Relaxed structures: Fd-3m Ti2C(111) on Fddd Ag2SeO4(001)

1 cell of Ti2C(111) on 1 of Ag2SeO4(001), with [1-10] along [100]; the film is strained by −1.5% and −2.2% in the plane and +0.9% along its normal. The learned potential PET-MAD placed the film on the substrate, for up to three pairs of terminations. DFT then relaxed up to 6 Å on each side of the interface, with the rest of the substrate held and the rest of the film rigid, and the same atoms of each slab alone.

The interface (14 Ag, 12 C, 28 O, 7 Se and 24 Ti atoms), relaxed in r2SCAN+rVV10:
85
Lattice="5.9573 0 0 -2.9787 5.1951 0 0 0 50.4" pbc="T T F"
O 0.94 1.032 6.83
O 2.039 4.182 6.827
Se 0 0.008 7.726
Ag 2.904 1.873 7.823
Ag 0.074 3.35 7.819
O 4.977 0.986 8.671
O -2 4.221 8.668
O 2.433 1.611 10.154
O 0.542 3.586 10.156
Ag 4.515 0.735 11.017
Ag -1.539 4.465 11.014
Se 1.488 2.599 11.093
O 0.554 1.604 12.036
O 2.425 3.591 12.036
O 3.914 0.993 13.354
O -0.936 4.202 13.354
Se 2.979 0 14.31
Ag 0 1.893 14.31
Ag 2.979 3.302 14.31
O 2.043 0.993 15.267
O 0.936 4.202 15.267
O -0.554 1.604 16.585
O 3.532 3.591 16.585
Ag 1.489 0.704 17.542
Se -1.489 2.598 17.542
Ag 1.489 4.491 17.542
O 3.532 1.604 18.498
O -0.554 3.591 18.498
O 0.936 0.993 19.816
O 2.043 4.202 19.816
Se 0 0 20.773
Ag 2.979 1.893 20.773
Ag 0 3.302 20.773
O 5.022 0.993 21.729
O -2.043 4.202 21.729
O 2.425 1.604 23.048
O 0.554 3.591 23.048
Ag -1.597 4.357 23.893
Se 1.415 2.525 24.002
Ag 4.309 0.708 24.17
O 0.431 1.453 24.77
O 2.315 3.425 25.063
O 3.289 0.324 26.34
Se -1.171 4.621 26.341
O -0.679 3.07 26.729
Ag 1.997 4.344 27.695
Ag 3.681 1.921 27.901
O -0.71 4.554 29.038
O 0.649 1.864 29.078
Ti 0.792 0.157 29.95
Ti -0.733 2.866 29.98
Ti 3.618 0.136 30.123
Ti 2.137 2.72 30.112
C 2.165 1.018 31.309
C 0.685 3.632 31.311
C 3.684 3.635 31.258
Ti 0.745 1.936 32.548
Ti 3.638 1.934 32.489
Ti 2.201 4.444 32.489
Ti -0.809 4.497 32.475
C 2.209 2.776 33.776
Ti 5.179 1.03 35.123
Ti 2.194 1.101 35.05
Ti 0.762 3.602 35.051
Ti 3.645 3.594 35.054
C 0.711 1.9 36.283
C 3.689 1.898 36.281
C 2.2 4.497 36.282
Ti 2.201 2.769 37.44
Ti 0.657 0.196 37.509
Ti 3.738 0.204 37.511
Ti -0.773 2.701 37.514
C 5.179 1.03 38.773
Ti 0.665 1.859 40.035
Ti 3.732 1.861 40.033
Ti 2.197 4.552 40.028
Ti -0.782 4.484 40.063
C 3.686 0.156 41.25
C 0.709 0.153 41.252
C -0.779 2.755 41.252
Ti 5.173 1.024 42.389
Ti 2.196 0.925 42.502
Ti 0.629 3.669 42.498
Ti 3.768 3.668 42.499
C -0.779 4.487 43.589

The strained slab of Fd-3m Ti2C(111) alone (12 C and 24 Ti atoms), relaxed in r2SCAN+rVV10:
36
Lattice="5.9573 0 0 -2.9787 5.1951 0 0 0 26.88" pbc="T T F"
Ti -0.763 2.888 6.647
Ti 0.795 0.145 6.666
Ti 3.634 0.144 6.661
Ti 2.219 2.78 6.732
C 2.217 1.05 7.872
C 3.709 3.65 7.873
C 0.725 3.651 7.87
Ti -0.762 4.519 9.043
Ti 0.779 1.95 9.095
Ti 3.656 1.949 9.095
Ti 2.218 4.44 9.105
C 2.216 2.772 10.376
Ti 2.208 1.103 11.643
Ti 0.776 3.605 11.644
Ti 3.658 3.596 11.646
Ti 5.192 1.032 11.715
C 0.725 1.902 12.875
C 3.702 1.901 12.873
C 2.213 4.499 12.874
Ti 2.214 2.772 14.033
Ti 0.671 0.199 14.102
Ti 3.751 0.206 14.104
Ti -0.76 2.704 14.106
C 5.193 1.032 15.366
Ti 0.679 1.861 16.628
Ti 3.745 1.864 16.625
Ti 2.21 4.554 16.621
Ti -0.768 4.486 16.656
C 0.722 0.156 17.844
C 3.699 0.159 17.842
C -0.766 2.757 17.845
Ti 5.187 1.027 18.981
Ti 2.21 0.928 19.094
Ti 0.642 3.672 19.091
Ti 3.782 3.671 19.092
C -0.765 4.49 20.181

The interface (14 Ag, 12 C, 28 O, 7 Se and 24 Ti atoms), relaxed in r2SCAN+rVV10:
85
Lattice="5.9573 0 0 -2.9787 5.1951 0 0 0 50.4" pbc="T T F"
O 0.94 1.032 7.457
O 2.039 4.182 7.453
Se 0 0.008 8.352
Ag 2.904 1.873 8.45
Ag 0.074 3.35 8.446
O 4.977 0.986 9.297
O -2 4.221 9.294
O 2.433 1.611 10.78
O 0.542 3.586 10.782
Ag 4.515 0.735 11.643
Ag -1.539 4.465 11.641
Se 1.488 2.599 11.719
O 0.554 1.604 12.662
O 2.425 3.591 12.662
O 3.914 0.993 13.981
O -0.936 4.202 13.981
Se 2.979 0 14.937
Ag 0 1.893 14.937
Ag 2.979 3.302 14.937
O 2.043 0.993 15.893
O 0.936 4.202 15.893
O -0.554 1.604 17.212
O 3.532 3.591 17.212
Ag 1.489 0.704 18.168
Se -1.489 2.598 18.168
Ag 1.489 4.491 18.168
O 3.532 1.604 19.124
O -0.554 3.591 19.124
O 0.936 0.993 20.443
O 2.043 4.202 20.443
Se 0 0 21.399
Ag 2.979 1.893 21.399
Ag 0 3.302 21.399
O 5.022 0.993 22.355
O -2.043 4.202 22.355
O 2.425 1.604 23.674
O 0.554 3.591 23.674
Ag 4.448 0.809 24.613
Se 1.503 2.61 24.615
Ag -1.496 4.422 24.647
O 0.53 1.623 25.543
O 2.418 3.581 25.587
O 3.686 0.957 26.867
O -0.785 4.09 26.895
Se 0.681 4.618 27.538
Ag 0.603 0.735 27.578
Ag 4.516 2.494 28.43
C -2.85 5.02 29.423
O 0.186 5.051 29.39
O 1.725 2.429 29.579
Ti 1.568 0.687 30.435
Ti 4.677 0.661 30.505
Ti 3.086 3.381 30.532
Ti 0.199 3.296 30.642
C 0.166 1.575 31.818
C -1.321 4.197 31.813
C 1.648 4.197 31.834
Ti -1.297 2.487 33.024
Ti -2.808 5.057 32.955
Ti 1.591 2.491 33.081
Ti 0.15 4.997 33.06
C 0.129 3.317 34.311
Ti 0.129 1.645 35.58
Ti -1.304 4.147 35.581
Ti 1.579 4.138 35.584
Ti 3.113 1.574 35.653
C -1.354 2.444 36.812
C 1.623 2.443 36.81
C 0.134 5.041 36.812
Ti 1.672 0.749 38.041
Ti 4.549 0.741 38.039
Ti 3.118 3.246 38.044
Ti 0.135 3.314 37.97
C 3.114 1.573 39.3
Ti 1.669 2.4 40.566
Ti 4.557 2.397 40.567
Ti -2.846 5.021 40.616
Ti 0.134 5.095 40.557
C 1.628 0.698 41.794
C 4.596 0.696 41.794
C 3.114 3.286 41.797
Ti 3.11 1.56 42.93
Ti 0.133 1.496 42.988
Ti -1.394 4.183 42.976
Ti 1.663 4.183 42.979

The strained slab of Fd-3m Ti2C(111) alone (12 C and 24 Ti atoms), relaxed in r2SCAN+rVV10:
36
Lattice="5.9573 0 0 -2.9787 5.1951 0 0 0 26.88" pbc="T T F"
C -2.858 5.038 6.68
Ti 1.541 0.663 7.766
Ti 4.657 0.663 7.764
Ti 0.12 3.303 7.85
Ti 3.099 3.393 7.762
C 0.12 1.572 9.007
C -1.369 4.169 9.008
C 1.61 4.168 9.009
Ti -1.319 2.469 10.235
Ti 1.558 2.468 10.237
Ti -2.859 5.038 10.214
Ti 0.121 4.964 10.244
C 0.119 3.294 11.5
Ti 0.111 1.624 12.774
Ti 3.095 1.554 12.847
Ti -1.322 4.126 12.775
Ti 1.561 4.118 12.778
C -1.372 2.424 14.006
C 1.605 2.422 14.004
C 0.116 5.021 14.005
Ti 1.654 0.728 15.235
Ti 4.531 0.72 15.233
Ti 3.1 3.225 15.237
Ti 0.117 3.293 15.164
C 3.096 1.553 16.494
Ti 1.651 2.38 17.76
Ti 4.539 2.377 17.761
Ti -2.864 5.001 17.81
Ti 0.116 5.074 17.75
C 1.609 0.677 18.988
C 4.578 0.676 18.988
C 3.096 3.265 18.991
Ti 3.092 1.54 20.124
Ti 0.115 1.476 20.181
Ti -1.412 4.163 20.17
Ti 1.645 4.162 20.173
